Relaxed structures from a DFT study of interstitial O at the coincidence interface of Al3Sc(111) with N-terminated WC-type TaN(0001)

They can include metastable forms and reference structures, such as a clean host or a free molecule. Learned potentials proposed many of the starting structures, and made any amorphous part.

A periodic cell (Al54N48OSc18Ta36), relaxed in r2SCAN with the first 36 atoms held:
157
Lattice="8.6688 5.0049 0 -8.6688 5.0049 0 -2.8896 1.6683 22.9648" pbc="T T T"
Ta -2.89 1.668 19.296
Ta -7.229 4.173 19.303
Ta -4.33 4.173 19.303
Ta -1.45 4.173 19.303
Ta 1.45 4.173 19.303
Ta -8.669 6.667 19.303
Ta -5.779 6.673 19.296
Ta -2.89 6.667 19.303
Ta 0 6.673 19.296
Ta 2.89 6.667 19.303
Ta -4.339 9.178 19.303
Ta -1.44 9.178 19.303
N -5.779 3.336 20.667
N -2.89 3.285 20.737
N 0 3.336 20.667
N -10.158 5.864 20.737
N -7.18 5.864 20.737
N -4.378 5.864 20.737
N -1.401 5.864 20.737
N 1.401 5.864 20.737
N 4.379 5.864 20.737
N -5.779 8.29 20.737
N -2.89 8.341 20.667
N 0 8.29 20.737
Al -4.363 2.518 21.874
Al -1.417 2.518 21.874
Al -5.779 4.972 21.874
Al 0 4.972 21.874
Al -7.252 7.523 21.874
Al -4.307 7.523 21.874
Al -1.473 7.523 21.874
Al 1.473 7.523 21.874
Al -2.89 9.977 21.874
Sc -8.669 5.004 22.115
Sc -2.89 5.004 22.115
Sc 2.89 5.004 22.115
Sc -5.786 6.675 1.311
Sc -0.006 6.675 1.309
Sc 5.773 6.675 1.309
Al -0.006 1.641 1.419
Al -4.32 4.186 1.424
Al -1.478 4.189 1.416
Al 1.465 4.189 1.419
Al 4.305 4.188 1.419
Al -2.896 6.648 1.421
Al 2.884 6.647 1.42
Al -1.428 9.192 1.421
Al 1.415 9.192 1.418
Al -1.461 2.5 3.742
Al 1.446 2.5 3.745
Al -5.787 5.018 3.749
Sc -2.901 5.009 3.749
Al -0.007 5.02 3.744
Al 5.77 5.019 3.747
Al -4.351 7.505 3.748
Al -1.449 7.512 3.739
Al 1.429 7.506 3.745
Al 4.327 7.508 3.738
Sc -8.675 5.009 3.752
Sc 2.883 5.006 3.751
Al -2.917 3.307 6.072
Sc -0.009 3.341 6.127
Al 2.877 3.328 6.105
Al -4.346 5.844 6.114
Al 1.439 5.848 6.098
Al 4.322 5.842 6.1
Al 7.212 5.837 6.1
Al -7.224 5.854 6.106
Al -1.434 5.874 6.073
Al -0.012 8.346 6.097
Sc 2.873 8.349 6.143
Sc -2.905 8.351 6.143
Al -1.545 4.224 8.282
Sc 5.736 6.621 8.45
Sc 0.022 6.734 8.448
Al -0.023 1.673 8.482
Al -7.229 4.185 8.493
Al -4.361 4.158 8.491
Al 1.432 4.188 8.48
Al 4.319 4.166 8.492
Sc -5.792 6.679 8.494
Al -2.893 6.703 8.491
Al 2.884 6.693 8.501
Al -1.464 9.171 8.5
O -1.247 4.061 10.052
Sc -8.679 5.019 10.751
Sc -2.926 5.027 10.769
Sc 2.873 5.008 10.751
Al 1.483 2.481 10.935
Al -5.795 5.063 10.924
Al 5.778 5.06 10.918
Al -4.393 7.493 10.922
Al -1.393 7.484 10.913
Al 1.399 7.484 10.917
Al 4.384 7.474 10.912
Al -1.467 2.479 10.964
Al 0.011 5.036 10.969
N -5.777 3.337 11.997
N -2.889 8.342 11.996
N -2.892 3.302 12.114
N 0.033 3.319 12.083
N -7.196 5.855 12.112
N -4.372 5.862 12.115
N -1.415 5.86 12.114
N 1.419 5.858 12.118
N 4.364 5.857 12.106
N -5.779 8.312 12.113
N 0 8.309 12.105
N -1.474 10.859 12.118
Ta -7.224 4.171 13.498
Ta -4.33 4.169 13.501
Ta -1.445 4.171 13.506
Ta 1.455 4.17 13.514
Ta -8.662 6.666 13.514
Ta -5.774 6.671 13.527
Ta -2.885 6.671 13.501
Ta 0.001 6.676 13.525
Ta 2.892 6.67 13.499
Ta 5.778 6.672 13.525
Ta -4.334 9.177 13.498
Ta -1.441 9.177 13.5
N -5.778 3.336 14.952
N -2.89 3.341 14.962
N 0.004 3.335 14.96
N -7.225 5.833 14.965
N -4.327 5.835 14.961
N -1.448 5.838 14.962
N 1.452 5.838 14.965
N 4.331 5.836 14.961
N -5.774 8.346 14.965
N -2.888 8.341 14.952
N 0.002 8.347 14.961
N -1.44 10.839 14.964
Ta -2.889 1.667 16.408
Ta -7.222 4.169 16.403
Ta -4.334 4.17 16.403
Ta -1.443 4.17 16.405
Ta 1.447 4.17 16.406
Ta -8.668 6.672 16.406
Ta -5.777 6.672 16.409
Ta -2.888 6.673 16.403
Ta 0.001 6.673 16.408
Ta 2.891 6.673 16.403
Ta -4.332 9.175 16.403
Ta -1.444 9.174 16.403
N -5.778 3.336 17.847
N 0.001 3.336 17.848
N -2.889 8.341 17.847
N -2.889 3.339 17.852
N -7.226 5.836 17.852
N -4.331 5.837 17.852
N -1.447 5.837 17.852
N 1.448 5.837 17.852
N 4.332 5.837 17.852
N -5.778 8.344 17.852
N 0.001 8.344 17.852
N -1.442 10.841 17.852

A periodic cell (Al54N48OSc18Ta36), relaxed in r2SCAN with the first 36 atoms held:
157
Lattice="8.6688 5.0049 0 -8.6688 5.0049 0 -2.8896 1.6683 22.9648" pbc="T T T"
Ta -2.89 1.668 19.296
Ta -7.229 4.173 19.303
Ta -4.33 4.173 19.303
Ta -1.45 4.173 19.303
Ta 1.45 4.173 19.303
Ta -8.669 6.667 19.303
Ta -5.779 6.673 19.296
Ta -2.89 6.667 19.303
Ta 0 6.673 19.296
Ta 2.89 6.667 19.303
Ta -4.339 9.178 19.303
Ta -1.44 9.178 19.303
N -5.779 3.336 20.667
N -2.89 3.285 20.737
N 0 3.336 20.667
N -10.158 5.864 20.737
N -7.18 5.864 20.737
N -4.378 5.864 20.737
N -1.401 5.864 20.737
N 1.401 5.864 20.737
N 4.379 5.864 20.737
N -5.779 8.29 20.737
N -2.89 8.341 20.667
N 0 8.29 20.737
Al -4.363 2.518 21.874
Al -1.417 2.518 21.874
Al -5.779 4.972 21.874
Al 0 4.972 21.874
Al -7.252 7.523 21.874
Al -4.307 7.523 21.874
Al -1.473 7.523 21.874
Al 1.473 7.523 21.874
Al -2.89 9.977 21.874
Sc -8.669 5.004 22.115
Sc -2.89 5.004 22.115
Sc 2.89 5.004 22.115
Sc -5.779 6.672 1.301
Sc 0 6.671 1.307
Sc 5.779 6.672 1.307
Al 0 1.639 1.416
Al -7.249 4.184 1.415
Al -4.311 4.183 1.417
Al -1.464 4.182 1.417
Al 1.467 4.183 1.417
Al 4.311 4.185 1.415
Al -2.888 6.645 1.416
Al 2.891 6.65 1.419
Al -1.426 9.186 1.419
Al -4.324 2.498 3.746
Al -1.451 2.493 3.745
Al 1.448 2.499 3.728
Al -5.779 5.006 3.728
Sc -2.877 4.997 3.739
Al 0.004 5.014 3.748
Sc 2.89 5.016 3.739
Al 5.777 5.014 3.746
Al -4.336 7.504 3.727
Al -1.436 7.498 3.747
Al 1.437 7.504 3.746
Sc -0.012 10.001 3.739
Al 2.89 3.362 6.036
Al -7.246 5.824 6.036
Al -4.311 5.824 6.036
Al -2.882 3.327 6.104
Al -1.432 5.835 6.104
Al 1.442 5.848 6.104
Al 4.338 5.848 6.104
Al 7.214 5.835 6.104
Al -0.006 8.332 6.104
Sc -5.777 3.344 6.154
Sc 0.008 3.332 6.154
Sc -2.896 8.337 6.153
Sc -5.778 6.671 8.259
Sc -2.888 1.667 8.476
Al -0.003 1.674 8.515
Al -4.337 4.163 8.516
Al -1.434 4.164 8.499
Al 1.439 4.168 8.516
Al 4.344 4.17 8.518
Al -2.885 6.678 8.515
Sc 0.002 6.672 8.477
Al 2.891 6.684 8.498
Al -1.453 9.169 8.499
Al 1.45 9.168 8.517
O -5.779 6.673 10.227
Sc -2.857 4.987 10.778
Sc 2.891 5.042 10.778
Sc -0.03 9.992 10.778
Al -4.286 2.49 10.918
Al -1.479 2.469 10.917
Al 0.013 5.053 10.918
Al 5.769 5.053 10.917
Al -1.407 7.474 10.918
Al 1.399 7.494 10.917
Al 1.438 2.508 10.954
Al -5.778 4.996 10.953
Al -4.326 7.512 10.953
N -0.011 3.344 12.039
N -2.877 8.349 12.038
N 2.891 8.329 12.039
N -2.886 3.297 12.116
N -7.212 5.846 12.112
N -4.345 5.846 12.112
N -1.407 5.858 12.115
N 1.412 5.862 12.116
N 4.369 5.862 12.115
N -5.778 8.329 12.112
N -0.001 8.302 12.116
N -1.48 10.863 12.116
Ta -2.889 1.669 13.527
Ta -4.328 4.172 13.506
Ta -1.446 4.172 13.509
Ta 1.449 4.176 13.506
Ta -8.67 6.668 13.506
Ta -5.779 6.673 13.519
Ta -2.887 6.668 13.506
Ta 0.001 6.673 13.527
Ta 2.89 6.672 13.509
Ta -4.338 9.18 13.506
Ta -1.443 9.177 13.509
Ta 1.439 9.177 13.506
N -5.779 3.336 14.958
N -2.889 3.342 14.966
N 0 3.337 14.958
N -10.109 5.836 14.965
N -7.229 5.836 14.961
N -4.329 5.836 14.961
N -1.449 5.836 14.965
N 1.45 5.837 14.966
N 4.33 5.837 14.965
N -5.779 8.347 14.961
N -2.889 8.342 14.958
N 0 8.347 14.966
Ta -2.889 1.668 16.41
Ta -7.223 4.17 16.405
Ta -4.335 4.171 16.405
Ta -1.444 4.17 16.406
Ta 1.445 4.17 16.405
Ta -8.668 6.673 16.405
Ta -5.779 6.673 16.407
Ta -2.89 6.673 16.405
Ta 0 6.673 16.41
Ta 2.89 6.673 16.406
Ta -4.334 9.175 16.405
Ta -1.445 9.175 16.406
N -5.779 3.336 17.848
N 0 3.336 17.848
N -2.89 8.341 17.848
N -2.89 3.34 17.852
N -10.111 5.837 17.853
N -7.226 5.838 17.852
N -4.332 5.837 17.852
N -1.448 5.837 17.853
N 1.448 5.837 17.853
N 4.332 5.837 17.853
N -5.779 8.344 17.852
N 0 8.344 17.853

A periodic cell (Al54N48OSc18Ta36), relaxed in r2SCAN with the first 36 atoms held:
157
Lattice="8.6688 5.0049 0 -8.6688 5.0049 0 -2.8896 1.6683 22.9648" pbc="T T T"
Ta -2.89 1.668 19.296
Ta -7.229 4.173 19.303
Ta -4.33 4.173 19.303
Ta -1.45 4.173 19.303
Ta 1.45 4.173 19.303
Ta -8.669 6.667 19.303
Ta -5.779 6.673 19.296
Ta -2.89 6.667 19.303
Ta 0 6.673 19.296
Ta 2.89 6.667 19.303
Ta -4.339 9.178 19.303
Ta -1.44 9.178 19.303
N -5.779 3.336 20.667
N -2.89 3.285 20.737
N 0 3.336 20.667
N -10.158 5.864 20.737
N -7.18 5.864 20.737
N -4.378 5.864 20.737
N -1.401 5.864 20.737
N 1.401 5.864 20.737
N 4.379 5.864 20.737
N -5.779 8.29 20.737
N -2.89 8.341 20.667
N 0 8.29 20.737
Al -4.363 2.518 21.874
Al -1.417 2.518 21.874
Al -5.779 4.972 21.874
Al 0 4.972 21.874
Al -7.252 7.523 21.874
Al -4.307 7.523 21.874
Al -1.473 7.523 21.874
Al 1.473 7.523 21.874
Al -2.89 9.977 21.874
Sc -8.669 5.004 22.115
Sc -2.89 5.004 22.115
Sc 2.89 5.004 22.115
Sc -5.783 6.675 1.312
Sc 0 6.674 1.311
Sc 5.777 6.671 1.311
Al -0.002 1.641 1.421
Al -7.25 4.188 1.42
Al -4.316 4.185 1.425
Al -1.478 4.19 1.412
Al 1.467 4.187 1.422
Al 4.308 4.187 1.418
Al -2.891 6.648 1.422
Al 2.89 6.647 1.423
Al -1.422 9.189 1.423
Al -1.462 2.497 3.732
Al 1.457 2.496 3.743
Al -5.778 5.012 3.749
Al -0.004 5.022 3.731
Al -4.339 7.502 3.748
Al 1.441 7.512 3.75
Sc -8.671 5.009 3.761
Sc -2.891 5.005 3.754
Sc 2.886 5.005 3.759
Al 5.773 5.008 3.753
Al -1.436 7.506 3.753
Al 4.34 7.501 3.753
Al -2.897 3.329 6.105
Al 2.878 3.333 6.125
Sc -0.028 3.355 6.073
Al -4.34 5.844 6.1
Al 4.336 5.832 6.118
Al 7.203 5.836 6.095
Al -7.226 5.854 6.127
Al -1.44 5.852 6.103
Al 1.435 5.864 6.091
Al 0.007 8.346 6.117
Sc -5.772 3.347 6.155
Sc -2.892 8.334 6.154
Al -0.022 1.64 8.402
Al 1.464 4.211 8.394
Sc -2.856 1.656 8.494
Al -4.32 4.136 8.509
Al -7.211 4.169 8.518
Al -1.424 4.162 8.489
Al 4.349 4.166 8.518
Sc -5.707 6.638 8.495
Al -2.848 6.681 8.507
Sc 0.031 6.656 8.492
Al 2.913 6.7 8.508
Al -1.452 9.146 8.507
O 1.224 2.641 9.42
Sc -2.896 5.009 10.736
Sc 2.939 5.053 10.78
Sc -0.016 9.945 10.78
Al -4.297 2.504 10.899
Al -1.544 2.486 10.918
Al -5.739 5.027 10.896
Al 5.793 5.049 10.911
Al -0.036 5.102 10.92
Al -4.333 7.463 10.897
Al -1.426 7.478 10.9
Al 1.417 7.476 10.911
Al -7.123 7.449 11.134
N -5.78 3.338 12.025
N 0.008 3.334 11.951
N -2.891 8.343 12.023
N -2.892 3.308 12.114
N -7.197 5.838 12.093
N -10.143 5.855 12.116
N -4.355 5.852 12.134
N -1.42 5.857 12.113
N 1.417 5.857 12.114
N 4.368 5.865 12.112
N -5.765 8.32 12.092
N -0.005 8.301 12.113
Ta -2.891 1.669 13.522
Ta -4.33 4.172 13.504
Ta -1.445 4.171 13.495
Ta 1.448 4.181 13.503
Ta -8.676 6.666 13.503
Ta -5.771 6.668 13.532
Ta -2.888 6.668 13.503
Ta -0.001 6.674 13.522
Ta 2.889 6.674 13.504
Ta -4.336 9.179 13.499
Ta -1.446 9.177 13.504
Ta 1.441 9.176 13.5
N 0.001 3.336 14.947
N -5.78 3.337 14.952
N -2.888 3.342 14.958
N -10.11 5.836 14.96
N -7.231 5.836 14.96
N -4.328 5.835 14.963
N -1.449 5.835 14.958
N 1.449 5.837 14.959
N 4.33 5.837 14.959
N -5.78 8.348 14.96
N -2.891 8.341 14.952
N 0 8.347 14.959
Ta -2.89 1.668 16.408
Ta -7.224 4.17 16.403
Ta -4.335 4.17 16.404
Ta -1.444 4.17 16.401
Ta 1.444 4.17 16.403
Ta -8.669 6.674 16.403
Ta -5.78 6.673 16.409
Ta -2.889 6.673 16.404
Ta 0 6.673 16.408
Ta 2.889 6.673 16.404
Ta -4.335 9.175 16.403
Ta -1.446 9.175 16.404
N -5.779 3.336 17.846
N 0 3.336 17.845
N -5.779 8.344 17.85
N -2.89 8.341 17.846
N -2.889 3.339 17.85
N -10.111 5.837 17.85
N -7.227 5.837 17.85
N -4.332 5.837 17.851
N -1.447 5.837 17.85
N 1.447 5.837 17.85
N 4.332 5.837 17.85
N 0 8.345 17.85

A periodic cell (Al54N48OSc18Ta36), relaxed in r2SCAN with the first 36 atoms held:
157
Lattice="8.6688 5.0049 0 -8.6688 5.0049 0 -2.8896 1.6683 22.9648" pbc="T T T"
Ta -2.89 1.668 19.296
Ta -7.229 4.173 19.303
Ta -4.33 4.173 19.303
Ta -1.45 4.173 19.303
Ta 1.45 4.173 19.303
Ta -8.669 6.667 19.303
Ta -5.779 6.673 19.296
Ta -2.89 6.667 19.303
Ta 0 6.673 19.296
Ta 2.89 6.667 19.303
Ta -4.339 9.178 19.303
Ta -1.44 9.178 19.303
N -5.779 3.336 20.667
N -2.89 3.285 20.737
N 0 3.336 20.667
N -10.158 5.864 20.737
N -7.18 5.864 20.737
N -4.378 5.864 20.737
N -1.401 5.864 20.737
N 1.401 5.864 20.737
N 4.379 5.864 20.737
N -5.779 8.29 20.737
N -2.89 8.341 20.667
N 0 8.29 20.737
Al -4.363 2.518 21.874
Al -1.417 2.518 21.874
Al -5.779 4.972 21.874
Al 0 4.972 21.874
Al -7.252 7.523 21.874
Al -4.307 7.523 21.874
Al -1.473 7.523 21.874
Al 1.473 7.523 21.874
Al -2.89 9.977 21.874
Sc -8.669 5.004 22.115
Sc -2.89 5.004 22.115
Sc 2.89 5.004 22.115
Sc -5.78 6.671 1.312
Sc 0 6.672 1.312
Sc 5.78 6.671 1.312
Al -0.001 1.639 1.422
Al -7.248 4.186 1.42
Al -4.311 4.183 1.429
Al -1.47 4.185 1.426
Al 1.467 4.185 1.422
Al 4.309 4.183 1.42
Al -2.889 6.643 1.428
Al 2.891 6.644 1.421
Al -1.421 9.187 1.423
Sc 2.89 5.003 3.748
Sc 0 10.008 3.748
Al -1.453 2.495 3.755
Al 1.447 2.501 3.751
Al -5.779 5.016 3.757
Sc -2.89 5.002 3.77
Al 0 5.016 3.756
Al 5.779 5.004 3.752
Al -4.344 7.5 3.756
Al -1.434 7.499 3.756
Al 1.445 7.506 3.75
Al 4.345 7.5 3.757
Al -2.889 3.302 6.111
Al 2.876 3.333 6.095
Al 4.345 5.826 6.095
Al 7.216 5.826 6.095
Al -7.228 5.852 6.094
Al -4.364 5.855 6.112
Al -1.414 5.855 6.112
Al 1.45 5.852 6.094
Al 0.016 8.338 6.093
Sc -5.761 3.346 6.165
Sc -0.015 3.347 6.165
Sc -2.888 8.322 6.166
Al -0.012 1.656 8.501
Al -7.225 4.189 8.501
Al 1.45 4.189 8.501
Al 4.319 4.166 8.503
Sc 5.781 6.582 8.474
Sc -5.856 6.719 8.476
Sc 0.08 6.718 8.476
Al 2.904 6.662 8.502
Al -1.426 9.17 8.501
Al -4.461 4.096 8.556
Al -1.314 4.093 8.558
Al -2.889 6.824 8.558
O -2.887 5.005 8.739
Sc -8.667 5.005 10.77
Sc -2.888 5.005 10.816
Sc 2.891 5.005 10.77
Al -4.289 2.485 10.909
Al -1.488 2.484 10.909
Al 1.485 2.48 10.931
Al -5.771 5.053 10.909
Al -0.005 5.053 10.91
Al 5.78 5.051 10.931
Al -4.373 7.478 10.909
Al -1.405 7.478 10.91
Al 1.406 7.484 10.931
N 0.004 3.335 12.017
N -2.889 8.346 12.017
N 2.887 8.34 12.017
N -2.889 3.303 12.123
N -10.142 5.861 12.109
N -7.189 5.854 12.109
N -4.363 5.857 12.124
N -1.414 5.857 12.124
N 1.412 5.854 12.11
N 4.365 5.861 12.109
N -5.774 8.306 12.11
N -0.003 8.305 12.11
Ta -2.889 1.669 13.524
Ta -7.227 4.172 13.5
Ta -4.334 4.171 13.506
Ta -1.444 4.171 13.506
Ta 1.449 4.171 13.5
Ta -8.667 6.67 13.499
Ta -5.778 6.673 13.524
Ta -2.889 6.673 13.505
Ta 0 6.673 13.525
Ta 2.889 6.67 13.5
Ta -4.336 9.178 13.5
Ta -1.442 9.178 13.5
N -2.889 3.341 14.962
N 0.002 3.336 14.953
N -10.108 5.836 14.961
N -7.228 5.836 14.961
N -4.33 5.836 14.962
N -1.449 5.837 14.962
N 1.45 5.836 14.961
N 4.33 5.837 14.961
N -5.778 8.347 14.961
N -2.889 8.343 14.953
N 0 8.347 14.961
N 2.888 8.341 14.953
Ta -2.89 1.668 16.408
Ta -7.224 4.17 16.403
Ta -4.335 4.17 16.404
Ta -1.444 4.17 16.404
Ta 1.445 4.17 16.403
Ta -8.668 6.673 16.403
Ta -5.779 6.673 16.408
Ta -2.889 6.674 16.404
Ta 0 6.673 16.408
Ta 2.889 6.673 16.403
Ta -4.334 9.175 16.403
Ta -1.445 9.175 16.403
N -5.779 3.336 17.847
N 0 3.336 17.847
N -2.889 8.341 17.847
N -2.89 3.339 17.852
N -10.111 5.837 17.851
N -7.227 5.837 17.851
N -4.332 5.837 17.852
N -1.448 5.837 17.852
N 1.448 5.837 17.851
N 4.332 5.837 17.851
N -5.779 8.344 17.851
N 0 8.345 17.851

A periodic cell (Al54N48OSc18Ta36), relaxed in r2SCAN with the first 36 atoms held:
157
Lattice="8.6688 5.0049 0 -8.6688 5.0049 0 -2.8896 1.6683 22.9648" pbc="T T T"
Ta -2.89 1.668 19.296
Ta -7.229 4.173 19.303
Ta -4.33 4.173 19.303
Ta -1.45 4.173 19.303
Ta 1.45 4.173 19.303
Ta -8.669 6.667 19.303
Ta -5.779 6.673 19.296
Ta -2.89 6.667 19.303
Ta 0 6.673 19.296
Ta 2.89 6.667 19.303
Ta -4.339 9.178 19.303
Ta -1.44 9.178 19.303
N -5.779 3.336 20.667
N -2.89 3.285 20.737
N 0 3.336 20.667
N -10.158 5.864 20.737
N -7.18 5.864 20.737
N -4.378 5.864 20.737
N -1.401 5.864 20.737
N 1.401 5.864 20.737
N 4.379 5.864 20.737
N -5.779 8.29 20.737
N -2.89 8.341 20.667
N 0 8.29 20.737
Al -4.363 2.518 21.874
Al -1.417 2.518 21.874
Al -5.779 4.972 21.874
Al 0 4.972 21.874
Al -7.252 7.523 21.874
Al -4.307 7.523 21.874
Al -1.473 7.523 21.874
Al 1.473 7.523 21.874
Al -2.89 9.977 21.874
Sc -8.669 5.004 22.115
Sc -2.89 5.004 22.115
Sc 2.89 5.004 22.115
Sc -5.783 6.668 1.313
Sc -0.005 6.669 1.305
Sc 5.773 6.67 1.313
Al -0.005 1.638 1.424
Al -4.318 4.18 1.419
Al -1.473 4.18 1.418
Al 1.468 4.181 1.421
Al 4.307 4.181 1.423
Al -2.895 6.643 1.419
Al 2.884 6.643 1.426
Al -1.424 9.191 1.421
Al 1.415 9.185 1.424
Al 1.446 2.491 3.748
Al -5.791 5.002 3.75
Sc -2.912 4.99 3.746
Al -0.011 5.003 3.735
Al 5.772 5.009 3.749
Al -1.45 7.497 3.735
Al 1.419 7.492 3.748
Al 4.328 7.497 3.749
Al -1.466 2.494 3.757
Sc 2.883 4.996 3.761
Al -4.351 7.491 3.759
Sc -0.01 10.007 3.761
Al -1.42 5.851 6.001
Al 2.884 3.318 6.111
Al -2.894 3.359 6.149
Al -7.214 5.829 6.104
Al -4.317 5.822 6.149
Al 1.428 5.837 6.107
Al 4.332 5.849 6.104
Al 7.204 5.84 6.111
Al -0.009 8.327 6.106
Sc 2.866 8.328 6.144
Sc 0.007 3.321 6.153
Sc -2.899 8.353 6.153
Al 0.017 1.612 8.494
Al -1.333 3.969 8.518
Al -4.473 4.089 8.517
Al 1.418 4.147 8.522
Al 4.295 4.21 8.495
Sc -5.805 6.665 8.494
Sc -0.011 6.665 8.47
Al 2.863 6.667 8.513
Sc 5.76 6.651 8.494
Al -3.007 6.868 8.518
Al -1.478 9.161 8.521
Al 1.428 9.154 8.513
O -1.826 5.617 9.033
Sc -2.888 5.005 10.749
Sc -8.666 5.011 10.777
Sc 2.896 5.004 10.777
Al -1.477 2.493 10.914
Al 1.504 2.468 10.925
Al -5.786 5.063 10.922
Al 5.779 5.074 10.925
Al -4.359 7.484 10.913
Al 1.396 7.479 10.888
Al 4.381 7.472 10.922
Al 0.046 5.026 10.977
Al -1.404 7.535 10.977
N -5.775 3.339 11.998
N 0.013 3.324 12.044
N -2.894 8.359 12.043
N -2.89 3.308 12.104
N -10.139 5.865 12.117
N -7.193 5.858 12.113
N -4.359 5.853 12.104
N -1.406 5.861 12.053
N 1.427 5.86 12.119
N 4.367 5.856 12.113
N -5.77 8.306 12.117
N 0.009 8.315 12.119
Ta -2.887 1.672 13.523
Ta -7.223 4.172 13.501
Ta -4.33 4.173 13.499
Ta -1.445 4.172 13.498
Ta 1.453 4.17 13.509
Ta -8.665 6.671 13.509
Ta -5.774 6.673 13.523
Ta -2.888 6.671 13.498
Ta 0.004 6.675 13.52
Ta 2.892 6.673 13.501
Ta -4.334 9.179 13.509
Ta -1.441 9.183 13.509
N -5.777 3.338 14.951
N -2.888 3.344 14.957
N 0.002 3.337 14.954
N -10.108 5.838 14.964
N -7.226 5.836 14.961
N -4.327 5.837 14.956
N -1.447 5.837 14.954
N 1.451 5.838 14.96
N 4.331 5.839 14.962
N -5.776 8.346 14.964
N -2.888 8.343 14.954
N 0.002 8.347 14.96
Ta -2.889 1.669 16.408
Ta -7.222 4.171 16.403
Ta -4.334 4.171 16.402
Ta -1.443 4.171 16.402
Ta 1.446 4.171 16.405
Ta -8.667 6.674 16.405
Ta -5.778 6.673 16.408
Ta -2.888 6.673 16.401
Ta 0.001 6.673 16.406
Ta 2.891 6.674 16.403
Ta -4.333 9.176 16.405
Ta -1.444 9.176 16.405
N -5.778 3.337 17.846
N -2.889 3.34 17.85
N 0 3.337 17.846
N -4.33 5.837 17.85
N -1.447 5.838 17.85
N -2.889 8.341 17.846
N -10.111 5.838 17.851
N -7.226 5.837 17.851
N 1.448 5.838 17.851
N 4.332 5.838 17.851
N -5.778 8.344 17.851
N 0.001 8.344 17.851

A periodic cell (Al54N48OSc18Ta36), relaxed in r2SCAN with the first 36 atoms held:
157
Lattice="8.6688 5.0049 0 -8.6688 5.0049 0 -2.8896 1.6683 22.9648" pbc="T T T"
Ta -2.89 1.668 19.296
Ta -7.229 4.173 19.303
Ta -4.33 4.173 19.303
Ta -1.45 4.173 19.303
Ta 1.45 4.173 19.303
Ta -8.669 6.667 19.303
Ta -5.779 6.673 19.296
Ta -2.89 6.667 19.303
Ta 0 6.673 19.296
Ta 2.89 6.667 19.303
Ta -4.339 9.178 19.303
Ta -1.44 9.178 19.303
N -5.779 3.336 20.667
N -2.89 3.285 20.737
N 0 3.336 20.667
N -10.158 5.864 20.737
N -7.18 5.864 20.737
N -4.378 5.864 20.737
N -1.401 5.864 20.737
N 1.401 5.864 20.737
N 4.379 5.864 20.737
N -5.779 8.29 20.737
N -2.89 8.341 20.667
N 0 8.29 20.737
Al -4.363 2.518 21.874
Al -1.417 2.518 21.874
Al -5.779 4.972 21.874
Al 0 4.972 21.874
Al -7.252 7.523 21.874
Al -4.307 7.523 21.874
Al -1.473 7.523 21.874
Al 1.473 7.523 21.874
Al -2.89 9.977 21.874
Sc -8.669 5.004 22.115
Sc -2.89 5.004 22.115
Sc 2.89 5.004 22.115
Sc -2.888 1.668 1.31
Sc -5.777 6.674 1.307
Sc 0.002 6.674 1.309
Al 0 1.637 1.422
Al -7.251 4.186 1.42
Al -4.309 4.186 1.423
Al -1.47 4.188 1.42
Al 1.471 4.186 1.422
Al 4.315 4.184 1.423
Al -2.888 6.65 1.425
Al 2.893 6.643 1.422
Al -1.422 9.189 1.428
Al -1.455 2.498 3.739
Al 1.45 2.508 3.738
Al -5.771 5.005 3.739
Al 0 5.028 3.739
Al 1.436 7.499 3.74
Al 4.356 7.494 3.74
Sc -8.659 5.009 3.774
Sc -2.891 5.009 3.762
Sc 2.895 5 3.761
Al 5.79 5.008 3.754
Al -4.337 7.505 3.756
Al -1.435 7.513 3.754
Al -1.451 0.852 6.106
Al -2.887 3.328 6.098
Al 2.875 3.321 6.113
Sc -0.032 3.401 6.11
Al -4.355 5.834 6.113
Al 1.439 5.844 6.098
Al 4.363 5.835 6.104
Al -7.191 5.856 6.087
Al -1.434 5.864 6.103
Al 0.014 8.327 6.105
Sc 2.929 8.281 6.11
Sc -2.887 8.343 6.171
O -7.46 5.703 7.928
Sc -2.874 1.668 8.48
Al -4.332 4.153 8.498
Al -1.454 4.208 8.49
Al 1.43 4.182 8.499
Al 4.371 4.181 8.525
Al 2.919 6.647 8.492
Sc -5.709 6.716 8.523
Al -2.864 6.7 8.526
Sc 0.008 6.686 8.479
Al -1.492 9.148 8.534
Al -0.056 1.848 8.583
Al 1.572 9.038 8.582
Sc -2.897 5.01 10.77
Sc 2.889 4.996 10.769
Sc -0.015 10.001 10.826
Al -4.288 2.475 10.911
Al -1.489 2.485 10.925
Al 1.479 2.474 10.927
Al -5.788 5.049 10.928
Al 0.001 5.06 10.91
Al 5.774 5.054 10.918
Al -4.368 7.488 10.931
Al -1.405 7.477 10.917
Al 1.409 7.478 10.925
N -5.777 3.335 12.015
N -0.001 3.34 12.014
N -2.888 8.343 12.02
N -2.889 3.303 12.107
N -10.145 5.859 12.111
N -7.197 5.855 12.13
N -4.368 5.854 12.113
N -1.414 5.858 12.105
N 1.416 5.856 12.107
N 4.366 5.856 12.105
N -5.783 8.305 12.113
N 0.001 8.304 12.111
Ta -2.89 1.669 13.522
Ta -7.225 4.171 13.507
Ta -4.331 4.171 13.501
Ta -1.446 4.173 13.499
Ta 1.447 4.173 13.501
Ta -8.669 6.672 13.507
Ta -5.779 6.673 13.527
Ta -2.89 6.669 13.501
Ta 0 6.672 13.522
Ta 2.891 6.67 13.498
Ta -4.338 9.177 13.501
Ta -1.445 9.176 13.505
N -5.778 3.336 14.952
N -2.889 3.342 14.958
N 0 3.337 14.952
N -10.11 5.836 14.961
N -7.229 5.836 14.963
N -4.33 5.836 14.96
N -1.449 5.836 14.959
N 1.45 5.837 14.959
N 4.33 5.836 14.959
N -5.78 8.347 14.96
N -2.891 8.341 14.952
N 0 8.346 14.961
Ta -2.89 1.668 16.407
Ta -7.224 4.17 16.404
Ta -4.335 4.17 16.403
Ta -1.445 4.17 16.402
Ta 1.444 4.17 16.403
Ta -8.669 6.673 16.404
Ta -5.779 6.673 16.409
Ta -2.89 6.673 16.403
Ta 0 6.673 16.407
Ta 2.89 6.673 16.402
Ta -4.335 9.175 16.403
Ta -1.446 9.175 16.404
N -5.779 3.336 17.846
N 0 3.337 17.846
N -2.89 8.341 17.846
N -2.889 3.339 17.851
N -10.111 5.837 17.851
N -7.227 5.837 17.851
N -4.332 5.837 17.851
N -1.448 5.837 17.851
N 1.448 5.837 17.851
N 4.332 5.837 17.851
N -5.779 8.345 17.851
N 0 8.344 17.851
